Relaxed surfaces of Nb2CuC (P63/mmc)

Miller indices refer to the conventional cell with roughly a = 3.1 Å, c = 13.3 Å. A slab's termination, or an adsorbate's site, needn't be the most stable one. Unless it was free, the lattice is the bulk crystal's, which may come from another functional.

A (0001) slab (2 C, 2 Cu and 4 Nb atoms), relaxed in RPBE with the first 5 atoms held:
8
Lattice="3.1514 0 0 -1.5757 2.7292 0 0 0 26.0517" pbc="T T F"
Nb 1.576 0.91 6.187
C 0 0 7.37
Nb 0 1.819 8.588
Cu 1.576 0.91 10.705
Nb 0 1.819 12.847
C 0 0 14.058
Nb 1.576 0.91 15.277
Cu 0 1.819 17.336

A (0001) slab with H added as an adsorbate (6 C, 6 Cu, 1 H and 12 Nb atoms), relaxed in RPBE with the first 15 atoms held:
25
Lattice="0 5.4584 0 -4.7271 2.7292 0 0 0 26.0517" pbc="T T F"
Cu -3.151 1.819 6.216
Cu 0 1.819 6.216
Cu -1.576 4.549 6.216
Nb -1.576 0.91 8.275
Nb -3.151 3.639 8.275
Nb 0 3.639 8.275
C 0 0 9.493
C -1.576 2.729 9.493
C -3.151 5.458 9.493
Nb -3.151 1.819 10.705
Nb 0 1.819 10.705
Nb -1.576 4.549 10.705
Cu -1.576 0.91 12.847
Cu -3.151 3.639 12.847
Cu 0 3.639 12.847
Nb -1.576 4.549 14.945
Nb -3.151 1.819 14.985
Nb 0 1.819 14.985
C -1.576 2.749 16.178
C -3.134 5.448 16.178
C -0.017 5.448 16.178
Nb -3.144 3.643 17.37
Nb -0.007 3.643 17.37
Nb -1.576 6.36 17.37
H -1.576 4.549 18.402

A (0001) slab with H added as an adsorbate (6 C, 6 Cu, 1 H and 12 Nb atoms), relaxed in RPBE with the first 15 atoms held:
25
Lattice="0 5.4584 0 -4.7271 2.7292 0 0 0 26.0517" pbc="T T F"
Cu -3.151 1.819 6.216
Cu 0 1.819 6.216
Cu -1.576 4.549 6.216
Nb -1.576 0.91 8.275
Nb -3.151 3.639 8.275
Nb 0 3.639 8.275
C 0 0 9.493
C -1.576 2.729 9.493
C -3.151 5.458 9.493
Nb -3.151 1.819 10.705
Nb 0 1.819 10.705
Nb -1.576 4.549 10.705
Cu -1.576 0.91 12.847
Cu -3.151 3.639 12.847
Cu 0 3.639 12.847
Nb -3.138 1.812 14.974
Nb 0 1.834 14.974
Nb -1.589 4.541 14.974
C 0 0 16.113
C -1.576 2.729 16.215
C -3.151 5.458 16.215
Nb -1.536 0.887 17.382
Nb -3.191 3.616 17.382
Nb 0 3.684 17.382
H 0 0 18.548

A (0001) slab with CH3 added as an adsorbate (7 C, 6 Cu, 3 H and 12 Nb atoms), relaxed in RPBE with the first 15 atoms held:
28
Lattice="0 5.4584 0 -4.7271 2.7292 0 0 0 26.0517" pbc="T T F"
Cu -3.151 1.819 6.216
Cu 0 1.819 6.216
Cu -1.576 4.549 6.216
Nb -1.576 0.91 8.275
Nb -3.151 3.639 8.275
Nb 0 3.639 8.275
C 0 0 9.493
C -1.576 2.729 9.493
C -3.151 5.458 9.493
Nb -3.151 1.819 10.705
Nb 0 1.819 10.705
Nb -1.576 4.549 10.705
Cu -1.576 0.91 12.847
Cu -3.151 3.639 12.847
Cu 0 3.639 12.847
Nb -3.151 1.82 14.942
Nb 0 1.82 14.994
Nb -1.575 4.549 14.994
C -4.711 2.721 16.176
C -1.591 2.721 16.176
C -3.151 5.477 16.176
Nb -1.597 0.923 17.377
Nb -3.151 3.614 17.378
Nb -4.705 6.381 17.378
C -3.151 1.82 19.078
H -2.269 1.311 19.557
H -3.151 2.838 19.558
H -4.032 6.769 19.558

A (0001) slab with CH3 added as an adsorbate (7 C, 6 Cu, 3 H and 12 Nb atoms), relaxed in RPBE with the first 15 atoms held:
28
Lattice="0 5.4584 0 -4.7271 2.7292 0 0 0 26.0517" pbc="T T F"
Cu -3.151 1.819 6.216
Cu 0 1.819 6.216
Cu -1.576 4.549 6.216
Nb -1.576 0.91 8.275
Nb -3.151 3.639 8.275
Nb 0 3.639 8.275
C 0 0 9.493
C -1.576 2.729 9.493
C -3.151 5.458 9.493
Nb -3.151 1.819 10.705
Nb 0 1.819 10.705
Nb -1.576 4.549 10.705
Cu -1.576 0.91 12.847
Cu -3.151 3.639 12.847
Cu 0 3.639 12.847
Nb -3.136 1.811 14.964
Nb 0 1.837 14.964
Nb -1.591 4.54 14.964
C 0 0 16.112
C -1.576 2.729 16.215
C -3.152 5.458 16.215
Nb -1.528 0.882 17.384
Nb -3.199 3.611 17.384
Nb 0 3.694 17.384
C 0 0 19.135
H -0.884 0.51 19.604
H -3.843 3.24 19.604
H 0 4.437 19.604
